Relaxed structures from a DFT study of Al substituting for Ni at the Σ3 (112)[1-10] symmetric tilt grain boundary in CsCl-type NiAl

They can include metastable forms and reference structures, such as a clean host or a free molecule. Learned potentials proposed many of the starting structures, and made any amorphous part.

A periodic cell (Al89Ni87), relaxed in r2SCAN with the first 24 atoms held:
176
Lattice="8.0999 4.9602 0 -8.0999 4.9602 0 0 0 25.9508" pbc="T T T"
Al -1.013 0.835 0
Ni -5.063 3.319 0
Ni -1.013 3.319 0
Ni 3.037 3.319 0
Al -5.063 5.794 0
Al -1.012 5.795 0
Al 3.037 5.795 0
Ni -1.012 8.279 0
Al -3.038 2.48 1.306
Al 1.012 2.48 1.306
Ni -7.088 4.926 1.26
Ni -3.038 4.926 1.26
Ni 1.012 4.926 1.26
Ni 5.063 4.926 1.26
Al -3.037 7.44 1.306
Al 1.012 7.44 1.306
Al -3.038 2.48 24.645
Al 1.012 2.48 24.645
Al -3.037 7.44 24.645
Al 1.012 7.44 24.645
Ni -7.088 4.926 24.691
Ni -3.038 4.926 24.691
Ni 1.012 4.926 24.691
Ni 5.063 4.926 24.691
Ni -1.013 1.647 2.352
Al -5.063 4.141 2.381
Al -1.013 4.14 2.38
Al 3.037 4.141 2.381
Ni -5.063 6.61 2.352
Ni -1.013 6.609 2.352
Ni 3.036 6.61 2.352
Al -1.012 9.099 2.38
Al 1.013 0.835 3.555
Ni -3.039 3.333 3.578
Ni 1.013 3.332 3.578
Ni 5.062 3.331 3.579
Al -3.039 5.796 3.558
Al 1.012 5.796 3.558
Al 5.061 5.795 3.555
Ni 1.012 8.291 3.58
Al -1.014 2.497 4.711
Al 3.038 2.502 4.721
Ni -5.064 4.986 4.726
Ni -1.014 4.981 4.727
Ni 3.037 4.987 4.727
Ni 7.087 4.98 4.726
Al -1.013 7.457 4.716
Al 3.036 7.462 4.722
Ni 1.01 1.69 5.872
Al -3.04 4.164 5.901
Al 1.013 4.164 5.901
Al 5.057 4.163 5.901
Ni 5.062 6.65 5.872
Ni -3.036 6.651 5.88
Ni 1.008 6.651 5.881
Al 1.016 9.123 5.901
Al -1.014 0.845 7.05
Ni -5.058 3.324 7.088
Ni -1.014 3.309 7.055
Ni 3.031 3.324 7.087
Al -5.062 5.809 7.052
Al -1.014 5.813 7.062
Al 3.036 5.809 7.052
Ni -1.013 8.288 7.064
Al -3.032 2.514 8.24
Al 1.004 2.514 8.24
Ni -7.087 4.993 8.223
Ni -3.035 4.99 8.225
Ni 1.008 4.991 8.225
Ni 5.06 4.992 8.223
Al -3.033 7.474 8.238
Al 1.005 7.474 8.238
Ni -1.014 1.657 9.377
Al -1.014 4.137 9.356
Al -5.059 4.165 9.403
Al 3.031 4.165 9.403
Ni -5.094 6.639 9.372
Ni -1.014 6.593 9.444
Ni 3.066 6.639 9.373
Al -1.013 9.122 9.385
Al -3.114 5.846 10.53
Al 1.087 5.846 10.53
Al 1.013 0.855 10.576
Ni 5.041 3.353 10.607
Al 5.06 5.815 10.576
Ni 1.033 8.313 10.608
Ni -3.004 3.381 10.654
Ni 0.976 3.381 10.655
Al -1.013 7.621 11.65
Al -1.014 2.423 11.662
Al 3.029 2.504 11.663
Ni -5.075 5.018 11.717
Ni 3.049 5.017 11.716
Ni 7.088 5.031 11.701
Al 3.044 7.463 11.664
Al -1.013 5.071 11.895
Ni -2.999 6.566 12.938
Ni 0.971 6.566 12.937
Ni 1.016 1.635 12.974
Al -3.158 4.08 13.048
Al 1.131 4.08 13.048
Al 5.055 4.122 12.978
Ni 5.055 6.594 12.974
Al 1.018 9.082 12.979
Ni 7.086 4.985 14.225
Al -1.014 2.476 14.279
Al 3.051 2.45 14.291
Ni -5.095 4.977 14.267
Ni -1.014 4.962 14.25
Ni 3.068 4.978 14.266
Al -1.014 7.424 14.269
Al 3.02 7.411 14.291
Ni 5.068 3.3 15.327
Ni 1.002 8.261 15.328
Al 0.998 0.813 15.371
Ni -3.044 3.292 15.365
Ni 1.014 3.292 15.365
Al -3.044 5.771 15.364
Al 1.017 5.771 15.363
Al 5.074 5.773 15.371
Al 3.045 4.114 16.55
Ni -1.014 6.584 16.546
Al -1.014 9.082 16.536
Ni -1.014 1.629 16.564
Al -5.073 4.114 16.55
Al -1.014 4.117 16.562
Ni -5.068 6.577 16.567
Ni 3.039 6.577 16.567
Al -3.039 2.462 17.719
Al 1.011 2.463 17.718
Ni -7.094 4.941 17.722
Ni -3.043 4.941 17.714
Ni 1.017 4.941 17.714
Ni 5.067 4.941 17.721
Al -3.035 7.423 17.702
Al 1.008 7.423 17.702
Al -1.014 0.811 18.894
Ni -5.069 3.276 18.866
Ni -1.013 3.281 18.874
Ni 3.042 3.277 18.866
Al -5.065 5.766 18.894
Al -1.014 5.771 18.886
Al 3.038 5.766 18.894
Ni -1.013 8.244 18.86
Al -3.04 4.133 20.044
Al 1.013 4.133 20.044
Al 5.063 4.131 20.046
Al 1.01 9.091 20.046
Ni 1.012 1.658 20.077
Ni -3.039 6.619 20.068
Ni 1.011 6.619 20.068
Ni 5.06 6.619 20.078
Al -1.014 2.478 21.232
Al 3.038 2.477 21.23
Ni -5.065 4.962 21.221
Ni -1.014 4.963 21.217
Ni 3.037 4.962 21.222
Ni 7.086 4.962 21.222
Al -1.013 7.438 21.226
Al 3.035 7.437 21.23
Al 1.012 0.822 22.395
Ni -3.04 3.319 22.371
Ni 1.014 3.318 22.371
Ni 5.063 3.319 22.371
Al -3.038 5.782 22.391
Al 1.011 5.782 22.392
Al 5.061 5.782 22.395
Ni 1.011 8.279 22.371
Ni -1.013 1.643 23.601
Al -5.063 4.133 23.569
Al -1.013 4.134 23.568
Al 3.037 4.133 23.57
Ni -5.062 6.603 23.6
Ni -1.013 6.603 23.598
Ni 3.036 6.603 23.6
Al -1.013 9.093 23.569

A periodic cell (Al89Ni87), relaxed in r2SCAN with the first 24 atoms held:
176
Lattice="8.0999 4.9602 0 -8.0999 4.9602 0 0 0 25.9508" pbc="T T T"
Al -1.013 0.835 0
Ni -5.063 3.319 0
Ni -1.013 3.319 0
Ni 3.037 3.319 0
Al -5.063 5.794 0
Al -1.012 5.795 0
Al 3.037 5.795 0
Ni -1.012 8.279 0
Al -3.038 2.48 1.306
Al 1.012 2.48 1.306
Ni -7.088 4.926 1.26
Ni -3.038 4.926 1.26
Ni 1.012 4.926 1.26
Ni 5.063 4.926 1.26
Al -3.037 7.44 1.306
Al 1.012 7.44 1.306
Al -3.038 2.48 24.645
Al 1.012 2.48 24.645
Al -3.037 7.44 24.645
Al 1.012 7.44 24.645
Ni -7.088 4.926 24.691
Ni -3.038 4.926 24.691
Ni 1.012 4.926 24.691
Ni 5.063 4.926 24.691
Ni -1.014 1.647 2.349
Ni 3.037 6.607 2.349
Al -5.064 4.138 2.378
Al -1.012 4.138 2.378
Al 3.037 4.138 2.381
Ni -5.064 6.608 2.351
Ni -1.013 6.608 2.352
Al -1.013 9.098 2.381
Al 1.009 0.834 3.557
Ni -3.038 3.323 3.571
Ni 1.012 3.331 3.579
Ni 5.062 3.324 3.581
Al -3.038 5.79 3.553
Al 1.014 5.794 3.557
Al 5.062 5.788 3.554
Ni 1.012 8.292 3.579
Al -1.013 2.492 4.714
Al 3.035 2.494 4.721
Ni -5.068 4.979 4.719
Ni -1.008 4.979 4.72
Ni 3.038 4.978 4.728
Ni 7.086 4.978 4.729
Al -1.011 7.455 4.721
Al 3.037 7.453 4.714
Ni 1.007 1.685 5.877
Al -3.038 4.144 5.875
Al 5.062 4.148 5.902
Al 1.013 4.156 5.906
Ni -3.039 6.635 5.87
Ni 1.017 6.646 5.877
Ni 5.061 6.631 5.869
Al 1.011 9.117 5.906
Al -5.07 5.798 7.049
Al -1.006 5.798 7.049
Al -1.01 0.834 7.057
Ni -5.06 3.305 7.07
Ni -1.016 3.306 7.07
Ni 3.035 3.309 7.088
Al 3.034 5.794 7.057
Ni -1.011 8.27 7.088
Al -3.038 2.486 8.227
Al 1.005 2.498 8.239
Ni -7.085 4.978 8.239
Ni -3.038 4.954 8.155
Ni 1.009 4.978 8.239
Ni 5.062 4.975 8.217
Al -3.038 7.46 8.233
Al 1.018 7.458 8.239
Ni -1.021 1.653 9.392
Al -5.054 4.15 9.39
Al -1.022 4.15 9.39
Al 3.041 4.152 9.405
Ni -5.072 6.619 9.384
Ni -1.005 6.619 9.384
Ni 3.043 6.613 9.392
Al -1.017 9.113 9.405
Al -3.038 5.756 10.43
Al 1.017 0.844 10.589
Ni -3.038 3.297 10.586
Ni 0.972 3.352 10.6
Al 1.007 5.805 10.589
Al 5.062 5.771 10.576
Ni 1.052 8.312 10.599
Ni 5.062 3.274 10.664
Al 2.949 2.546 11.641
Al -0.925 7.506 11.641
Al -1.019 2.496 11.663
Ni 3.028 5.013 11.714
Ni 7.097 5.014 11.714
Ni -4.987 5.057 11.71
Ni -1.088 5.057 11.71
Al 3.042 7.456 11.663
Ni 0.987 1.676 12.974
Al -3.038 3.954 12.976
Al 0.959 4.167 12.976
Al 5.063 4.168 12.975
Al -3.038 6.462 12.976
Ni 1.035 6.635 12.974
Ni 5.06 6.562 12.974
Al 1.066 9.127 12.975
Ni 3.028 5.011 14.235
Ni 7.097 5.012 14.234
Ni -4.987 5.055 14.239
Ni -1.09 5.055 14.239
Al -1.02 2.494 14.287
Al 2.947 2.544 14.311
Al -0.926 7.504 14.311
Al 3.041 7.454 14.287
Ni 5.06 3.274 15.286
Al 1.017 0.843 15.361
Ni -3.04 3.296 15.365
Ni 0.971 3.351 15.351
Al 1.006 5.803 15.361
Al 5.062 5.77 15.373
Ni 1.051 8.311 15.351
Al -3.038 5.755 15.521
Al 3.04 4.152 16.545
Al -1.017 9.112 16.545
Ni -1.021 1.652 16.559
Al -5.055 4.149 16.56
Al -1.023 4.149 16.56
Ni -5.073 6.618 16.567
Ni -1.005 6.619 16.567
Ni 3.043 6.612 16.559
Al -3.039 2.486 17.723
Al 1.005 2.498 17.711
Ni -7.085 4.977 17.711
Ni 1.009 4.977 17.711
Ni 5.062 4.974 17.733
Al -3.039 7.459 17.718
Al 1.018 7.457 17.711
Ni -3.039 4.952 17.796
Al -1.011 0.833 18.893
Ni -5.06 3.305 18.881
Ni -1.017 3.305 18.881
Ni 3.035 3.308 18.862
Al -5.07 5.797 18.902
Al -1.007 5.797 18.901
Al 3.034 5.794 18.893
Ni -1.011 8.268 18.862
Al 5.062 4.146 20.049
Al 1.013 4.156 20.045
Al 1.01 9.116 20.045
Ni 1.006 1.685 20.073
Al -3.039 4.143 20.076
Ni -3.038 6.633 20.081
Ni 1.016 6.645 20.073
Ni 5.061 6.63 20.081
Al -1.013 2.491 21.237
Al 3.035 2.493 21.23
Ni -5.069 4.978 21.231
Ni -1.009 4.978 21.23
Ni 3.037 4.977 21.222
Ni 7.085 4.977 21.222
Al -1.011 7.453 21.23
Al 3.036 7.451 21.237
Al 1.01 0.833 22.394
Ni -3.038 3.322 22.38
Ni 1.012 3.33 22.371
Ni 5.062 3.323 22.37
Al -3.038 5.79 22.398
Al 1.014 5.793 22.394
Al 5.062 5.787 22.397
Ni 1.011 8.291 22.371
Ni -1.014 1.647 23.602
Al -5.064 4.138 23.573
Al -1.012 4.138 23.573
Al 3.037 4.137 23.57
Ni -5.063 6.608 23.6
Ni -1.012 6.608 23.599
Ni 3.038 6.607 23.602
Al -1.013 9.098 23.57

A periodic cell (Al89Ni87), relaxed in r2SCAN with the first 24 atoms held:
176
Lattice="8.0999 4.9602 0 -8.0999 4.9602 0 0 0 25.9508" pbc="T T T"
Al -1.013 0.835 0
Ni -5.063 3.319 0
Ni -1.013 3.319 0
Ni 3.037 3.319 0
Al -5.063 5.794 0
Al -1.012 5.795 0
Al 3.037 5.795 0
Ni -1.012 8.279 0
Al -3.038 2.48 1.306
Al 1.012 2.48 1.306
Ni -7.088 4.926 1.26
Ni -3.038 4.926 1.26
Ni 1.012 4.926 1.26
Ni 5.063 4.926 1.26
Al -3.037 7.44 1.306
Al 1.012 7.44 1.306
Al -3.038 2.48 24.645
Al 1.012 2.48 24.645
Al -3.037 7.44 24.645
Al 1.012 7.44 24.645
Ni -7.088 4.926 24.691
Ni -3.038 4.926 24.691
Ni 1.012 4.926 24.691
Ni 5.063 4.926 24.691
Ni -5.065 6.603 2.346
Ni -1.012 6.603 2.347
Ni -1.014 1.643 2.354
Al -5.063 4.132 2.38
Al -1.013 4.132 2.38
Al 3.036 4.135 2.382
Ni 3.037 6.604 2.354
Al -1.012 9.095 2.383
Al -3.039 5.778 3.543
Al 1.011 0.824 3.559
Ni -3.038 3.314 3.582
Ni 1.008 3.32 3.58
Ni 5.062 3.318 3.577
Al 1.012 5.783 3.559
Al 5.061 5.781 3.56
Ni 1.017 8.281 3.58
Al -1.013 2.479 4.725
Al 3.032 2.481 4.713
Ni -5.058 4.964 4.722
Ni -1.02 4.965 4.723
Ni 3.034 4.964 4.736
Ni 7.088 4.964 4.736
Al -1.01 7.442 4.713
Al 3.036 7.439 4.726
Ni -3.04 6.614 5.836
Ni 1.016 1.665 5.883
Al -3.039 4.132 5.905
Al 1.004 4.136 5.902
Al 5.061 4.139 5.905
Ni 1.005 6.626 5.882
Ni 5.061 6.62 5.887
Al 1.019 9.097 5.902
Al -1.014 0.816 7.061
Ni -5.058 3.288 7.095
Ni -1.02 3.288 7.095
Ni 3.029 3.287 7.071
Al -5.054 5.775 7.054
Al -1.024 5.775 7.054
Al 3.036 5.776 7.061
Ni -1.006 8.247 7.071
Al -3.039 2.463 8.248
Al 1.011 2.465 8.245
Ni -3.039 4.935 8.236
Ni -7.051 4.96 8.216
Ni 0.974 4.96 8.216
Al -3.039 7.396 8.156
Al 1.011 7.426 8.246
Ni 5.061 4.915 8.276
Ni -1.002 1.626 9.394
Al -5.062 4.115 9.414
Al -1.016 4.115 9.413
Al 2.945 4.139 9.358
Ni -5.031 6.605 9.415
Ni -1.048 6.606 9.415
Ni 3.024 6.586 9.394
Al -0.921 9.1 9.358
Al 1.001 0.788 10.598
Ni 0.988 3.281 10.63
Al 5.062 3.327 10.648
Al -3.039 5.684 10.598
Al 1.022 5.749 10.598
Al 5.062 5.881 10.586
Ni 1.036 8.24 10.631
Ni -3.038 3.3 10.653
Al -1.01 2.424 11.693
Al 2.931 2.382 11.73
Ni -5.072 4.93 11.714
Ni -1.004 4.93 11.715
Ni 3.107 4.89 11.684
Ni 7.018 4.889 11.685
Al -0.909 7.343 11.731
Al 3.034 7.385 11.693
Ni -3.04 6.642 12.938
Ni 0.978 1.635 13.015
Al -3.038 4.145 12.999
Al 1.016 4.13 12.986
Ni 1.043 6.595 13.015
Ni 5.06 6.621 12.994
Al 1.008 9.09 12.986
Al 5.062 4.171 13.113
Ni -5.066 5.054 14.24
Ni -1.011 5.055 14.24
Ni 3.021 5.055 14.241
Ni 7.102 5.056 14.24
Al -1.019 2.54 14.301
Al 3.042 2.537 14.312
Al -1.02 7.498 14.313
Al 3.041 7.5 14.302
Ni 1.011 3.357 15.348
Ni 1.011 8.317 15.348
Al 1.015 0.864 15.386
Ni 5.06 3.35 15.397
Ni -3.039 3.36 15.354
Al -3.039 5.825 15.367
Al 1.008 5.825 15.386
Al 5.061 5.831 15.389
Al -5.063 4.179 16.55
Al -1.014 4.179 16.55
Ni -1.011 1.683 16.573
Al 3.032 4.182 16.556
Ni -5.058 6.639 16.573
Ni -1.019 6.64 16.573
Ni 3.033 6.643 16.573
Al -1.009 9.142 16.556
Al -3.039 2.514 17.717
Al 1.013 2.516 17.716
Ni -7.085 4.994 17.73
Ni -3.038 4.99 17.726
Ni 1.009 4.994 17.73
Ni 5.062 4.991 17.734
Al -3.039 7.47 17.731
Al 1.01 7.476 17.716
Al -1.012 0.852 18.899
Ni -5.064 3.325 18.87
Ni -1.013 3.325 18.87
Ni 3.035 3.324 18.875
Al -5.062 5.811 18.9
Al -1.015 5.811 18.9
Al 3.035 5.812 18.899
Ni -1.011 8.284 18.875
Ni 1.012 1.694 20.078
Al -3.039 4.164 20.05
Al 1.01 4.166 20.052
Al 5.062 4.164 20.054
Ni -3.039 6.65 20.083
Ni 1.01 6.654 20.078
Ni 5.061 6.651 20.075
Al 1.013 9.127 20.052
Al -1.014 2.503 21.233
Al 3.036 2.503 21.235
Ni -5.063 4.987 21.226
Ni -1.015 4.987 21.226
Ni 3.036 4.987 21.225
Ni 7.087 4.987 21.225
Al -1.013 7.463 21.235
Al 3.037 7.463 21.232
Al 1.012 0.838 22.395
Ni -3.038 3.333 22.373
Ni 1.011 3.334 22.373
Ni 5.062 3.334 22.375
Al -3.038 5.797 22.397
Al 1.012 5.798 22.395
Al 5.062 5.798 22.395
Ni 1.012 8.294 22.373
Ni -1.013 1.65 23.599
Al -5.063 4.142 23.571
Al -1.013 4.141 23.571
Al 3.037 4.142 23.571
Ni -5.062 6.611 23.601
Ni -1.013 6.61 23.6
Ni 3.037 6.611 23.599
Al -1.013 9.102 23.571

A periodic cell (Al89Ni87), relaxed in r2SCAN with the first 24 atoms held:
176
Lattice="8.0999 4.9602 0 -8.0999 4.9602 0 0 0 25.9508" pbc="T T T"
Al -1.013 0.835 0
Ni -5.063 3.319 0
Ni -1.013 3.319 0
Ni 3.037 3.319 0
Al -5.063 5.794 0
Al -1.012 5.795 0
Al 3.037 5.795 0
Ni -1.012 8.279 0
Al -3.038 2.48 1.306
Al 1.012 2.48 1.306
Ni -7.088 4.926 1.26
Ni -3.038 4.926 1.26
Ni 1.012 4.926 1.26
Ni 5.063 4.926 1.26
Al -3.037 7.44 1.306
Al 1.012 7.44 1.306
Al -3.038 2.48 24.645
Al 1.012 2.48 24.645
Al -3.037 7.44 24.645
Al 1.012 7.44 24.645
Ni -7.088 4.926 24.691
Ni -3.038 4.926 24.691
Ni 1.012 4.926 24.691
Ni 5.063 4.926 24.691
Ni -1.013 6.604 2.349
Ni -1.014 1.642 2.353
Al -5.063 4.142 2.383
Al -1.013 4.132 2.362
Al 3.038 4.141 2.382
Ni -5.066 6.612 2.352
Ni 3.04 6.612 2.353
Al -1.013 9.097 2.381
Al 1.013 0.835 3.559
Ni -3.033 3.332 3.575
Ni 1.007 3.332 3.576
Ni 5.061 3.333 3.584
Al -3.045 5.798 3.551
Al 1.017 5.797 3.551
Al 5.06 5.795 3.56
Ni 1.013 8.293 3.584
Al -1.014 2.494 4.718
Al 3.03 2.503 4.718
Ni -5.059 4.989 4.734
Ni -1.014 4.968 4.67
Ni 3.031 4.989 4.734
Ni 7.086 4.983 4.729
Al -1.014 7.464 4.715
Al 3.043 7.463 4.718
Ni 1.005 1.69 5.885
Al -3.031 4.164 5.9
Al 1.003 4.164 5.9
Al 5.063 4.164 5.904
Ni -3.046 6.654 5.863
Ni 1.017 6.654 5.863
Ni 5.067 6.651 5.885
Al 1.01 9.125 5.905
Al -1.014 5.762 6.944
Al -1.014 0.829 7.059
Ni -5.025 3.339 7.069
Ni -1.014 3.298 7.081
Ni 2.998 3.339 7.069
Al -5.06 5.808 7.062
Al 3.033 5.808 7.062
Ni -1.013 8.231 7.131
Al -3.039 2.503 8.247
Al 1.013 2.503 8.247
Ni -7.077 4.988 8.233
Ni 5.05 4.988 8.233
Al -3.131 7.497 8.198
Al 1.105 7.498 8.199
Ni -2.986 5.02 8.261
Ni 0.96 5.02 8.261
Ni -1.014 1.645 9.402
Al -1.013 4.036 9.416
Al -5.058 4.151 9.416
Al 3.032 4.151 9.416
Ni -5.081 6.613 9.403
Al -1.013 6.591 9.389
Ni 3.055 6.612 9.404
Al -1.013 9.187 9.418
Al 1.011 0.827 10.599
Ni -3.047 3.309 10.633
Ni 1.023 3.309 10.634
Ni 5.097 3.287 10.61
Al 5.063 5.787 10.599
Ni 0.979 8.247 10.61
Al -3.126 5.759 10.656
Al 1.099 5.759 10.657
Al -1.013 2.499 11.69
Al 3.041 2.486 11.685
Ni -5.105 4.98 11.743
Ni -1.013 5.044 11.658
Ni 3.079 4.981 11.743
Ni 7.088 5.02 11.73
Al 3.033 7.446 11.685
Al -1.013 7.499 11.789
Ni 1.007 1.647 12.981
Al -3.034 4.13 12.989
Al 1.008 4.131 12.989
Al 5.063 4.131 12.996
Ni -3.038 6.609 13.008
Ni 1.01 6.609 13.007
Ni 5.064 6.607 12.981
Al 1.01 9.092 12.996
Ni -1.014 4.998 14.228
Ni 7.086 4.99 14.249
Al -1.014 2.48 14.295
Al 3.033 2.491 14.295
Ni -5.059 5.006 14.253
Ni 3.031 5.006 14.253
Al -1.014 7.44 14.349
Al 3.038 7.452 14.295
Ni -3.036 3.318 15.34
Ni 1.008 3.319 15.34
Al 1.011 0.829 15.37
Ni 5.054 3.321 15.351
Al -3.036 5.787 15.378
Al 1.009 5.787 15.378
Al 5.061 5.789 15.37
Ni 1.017 8.281 15.351
Al -5.06 4.141 16.55
Al -1.014 4.137 16.544
Al 3.033 4.141 16.549
Ni -1.014 1.642 16.569
Ni -5.063 6.604 16.569
Ni -1.013 6.594 16.593
Ni 3.036 6.605 16.569
Al -1.013 9.1 16.556
Al -3.038 2.48 17.711
Al 1.011 2.481 17.71
Ni -7.086 4.958 17.723
Ni -3.034 4.956 17.724
Ni 1.008 4.957 17.724
Ni 5.06 4.958 17.722
Al -3.04 7.441 17.716
Al 1.013 7.442 17.716
Al -1.013 0.823 18.895
Ni -5.06 3.296 18.867
Ni -1.013 3.295 18.868
Ni 3.034 3.296 18.867
Al -5.062 5.784 18.896
Al -1.014 5.781 18.905
Al 3.036 5.784 18.896
Ni -1.013 8.255 18.873
Al -3.038 4.144 20.049
Al 1.011 4.144 20.049
Al 5.06 4.145 20.048
Al 1.013 9.104 20.048
Ni 1.011 1.672 20.075
Ni -3.04 6.633 20.079
Ni 1.013 6.632 20.079
Ni 5.062 6.632 20.075
Al -1.013 2.486 21.231
Al 3.036 2.487 21.231
Ni -5.063 4.972 21.223
Ni -1.013 4.969 21.226
Ni 3.036 4.972 21.223
Ni 7.086 4.97 21.22
Al -1.013 7.446 21.234
Al 3.038 7.448 21.231
Al 1.012 0.827 22.394
Ni -3.038 3.324 22.373
Ni 1.012 3.324 22.373
Ni 5.061 3.325 22.372
Al -3.038 5.788 22.395
Al 1.012 5.787 22.395
Al 5.062 5.788 22.394
Ni 1.013 8.284 22.372
Ni -1.013 1.645 23.601
Al -5.063 4.137 23.57
Al -1.013 4.136 23.571
Al 3.037 4.136 23.57
Ni -5.063 6.606 23.6
Ni -1.013 6.605 23.601
Ni 3.038 6.606 23.6
Al -1.013 9.096 23.569

A slab (Al89Ni87), relaxed in r2SCAN with the first 24 atoms held:
176
Lattice="8.0999 4.9602 0 -8.0999 4.9602 0 0 0 37.57" pbc="T T F"
Al -3.037 2.486 18.064
Al 1.013 2.486 18.064
Ni -7.087 4.933 18.107
Ni -3.037 4.933 18.107
Ni 1.013 4.933 18.107
Ni 5.063 4.933 18.107
Al -3.037 7.446 18.064
Al 1.013 7.446 18.064
Al -1.012 0.849 19.371
Ni -5.062 3.335 19.375
Ni -1.012 3.335 19.375
Ni 3.038 3.335 19.375
Al -5.062 5.809 19.371
Al -1.012 5.809 19.371
Al 3.038 5.809 19.371
Ni -1.012 8.295 19.375
Ni -7.087 4.955 20.629
Ni -3.037 4.955 20.629
Ni 1.013 4.955 20.629
Ni 5.063 4.955 20.629
Al -3.037 2.508 20.678
Al 1.013 2.507 20.678
Al -3.037 7.468 20.678
Al 1.013 7.468 20.678
Al -1.016 5.976 5.439
Al -3.049 4.123 6.442
Al 1.018 4.124 6.441
Al 5.094 4.081 6.453
Al 0.974 9.042 6.454
Ni 1.002 1.571 6.633
Ni -2.993 6.547 6.589
Ni 0.961 6.547 6.588
Ni 5.066 6.531 6.634
Al -1.015 2.49 7.484
Al 3.034 2.481 7.478
Al 3.035 7.441 7.479
Ni -5.074 4.98 7.602
Ni 3.042 4.98 7.602
Ni 7.083 5 7.63
Al -1.015 7.484 7.637
Ni -1.016 4.963 7.707
Al 1.015 0.814 8.827
Ni -3.037 3.304 8.771
Ni 1.008 3.303 8.77
Ni 5.037 3.297 8.786
Al -3.051 5.779 8.824
Al 1.022 5.779 8.823
Al 5.055 5.774 8.827
Ni 1.034 8.258 8.786
Ni -1.014 1.674 9.931
Al -5.057 4.15 9.929
Al 3.028 4.151 9.928
Ni -5.07 6.647 9.947
Ni 3.042 6.647 9.948
Al -1.015 9.104 9.948
Al -1.014 4.131 9.969
Ni -1.014 6.625 9.995
Al -3.037 2.477 11.124
Al 1.009 2.478 11.123
Ni -7.083 4.95 11.139
Ni 5.055 4.95 11.14
Ni -3.041 4.951 11.141
Ni 1.014 4.951 11.14
Al -3.041 7.441 11.129
Al 1.014 7.441 11.13
Al -1.014 0.827 12.285
Ni -5.059 3.309 12.271
Ni -1.014 3.294 12.282
Ni 3.032 3.308 12.271
Al -5.064 5.795 12.29
Al -1.013 5.784 12.312
Al 3.038 5.795 12.29
Ni -1.013 8.26 12.288
Ni 1.011 1.669 13.476
Al -3.037 4.142 13.464
Al 1.011 4.142 13.464
Al 5.059 4.143 13.462
Ni -3.042 6.629 13.48
Ni 1.016 6.629 13.48
Ni 5.063 6.628 13.476
Al 1.015 9.103 13.462
Al -1.013 2.483 14.644
Al 3.034 2.488 14.641
Ni -5.062 4.973 14.624
Ni -1.013 4.968 14.638
Ni 3.037 4.973 14.625
Ni 7.088 4.963 14.62
Al -1.013 7.443 14.647
Al 3.04 7.449 14.641
Al 1.012 0.831 15.804
Ni -3.036 3.327 15.79
Ni 1.012 3.327 15.79
Ni 5.06 3.328 15.788
Al -3.039 5.792 15.806
Al 1.014 5.792 15.806
Al 5.063 5.791 15.804
Ni 1.015 8.288 15.788
Ni -1.012 1.651 17.017
Al -5.062 4.144 16.983
Al -1.012 4.141 16.987
Al 3.038 4.144 16.983
Ni -5.063 6.614 17.016
Ni -1.013 6.611 17.017
Ni 3.038 6.614 17.017
Al -1.012 9.102 16.982
Ni -1.012 1.669 21.73
Ni -5.06 6.625 21.722
Ni -1.012 6.629 21.722
Ni 3.036 6.625 21.722
Al -5.061 4.157 21.756
Al -1.012 4.16 21.762
Al 3.037 4.157 21.756
Al -1.012 9.12 21.756
Al 1.015 0.847 22.931
Al -3.034 5.807 22.935
Al 1.01 5.807 22.935
Al 5.061 5.808 22.931
Ni -3.036 3.344 22.962
Ni 1.012 3.344 22.962
Ni 5.064 3.344 22.952
Ni 1.012 8.304 22.953
Al -1.012 2.508 24.105
Al 3.043 2.495 24.085
Ni -5.058 4.981 24.106
Ni -1.012 4.991 24.119
Ni 3.034 4.981 24.107
Ni 7.088 4.992 24.103
Al -1.012 7.462 24.091
Al 3.033 7.456 24.085
Ni 1.021 1.686 25.262
Al -3.033 4.164 25.297
Al 1.009 4.164 25.297
Al 5.065 4.163 25.279
Ni -3.031 6.642 25.274
Ni 1.006 6.641 25.274
Ni 5.054 6.647 25.261
Al 1.011 9.123 25.279
Al -1.013 0.854 26.424
Ni -5.071 3.295 26.419
Ni 3.045 3.295 26.419
Al -5.053 5.791 26.432
Al 3.028 5.791 26.431
Ni -1.013 8.277 26.433
Ni -1.012 3.329 26.472
Al -1.013 5.808 26.459
Al -3.042 2.508 27.62
Al 1.016 2.508 27.62
Ni -7.089 5.004 27.607
Ni 5.063 5.005 27.607
Al -3.029 7.471 27.633
Al 1.003 7.471 27.633
Ni -3.026 5.005 27.656
Ni 1.001 5.006 27.655
Ni -1.013 1.687 28.749
Al -5.079 4.123 28.716
Al 3.052 4.124 28.716
Ni -5.054 6.603 28.749
Ni 3.028 6.604 28.748
Al -1.013 9.131 28.72
Al -1.013 4.177 28.85
Ni -1.013 6.638 28.816
Ni -3.068 3.306 29.927
Ni 1.04 3.306 29.928
Ni 5.061 3.32 29.982
Ni 1.01 8.28 29.982
Al 1.034 0.828 30.053
Al -3.003 5.768 30.064
Al 0.976 5.768 30.064
Al 5.039 5.788 30.053
Ni -5.03 4.873 30.903
Ni 3.003 4.873 30.904
Ni 7.086 4.99 30.91
Al -1.014 2.505 31.009
Al -1.014 7.595 31.029
Al 3.045 2.438 31.066
Al 3.027 7.398 31.066
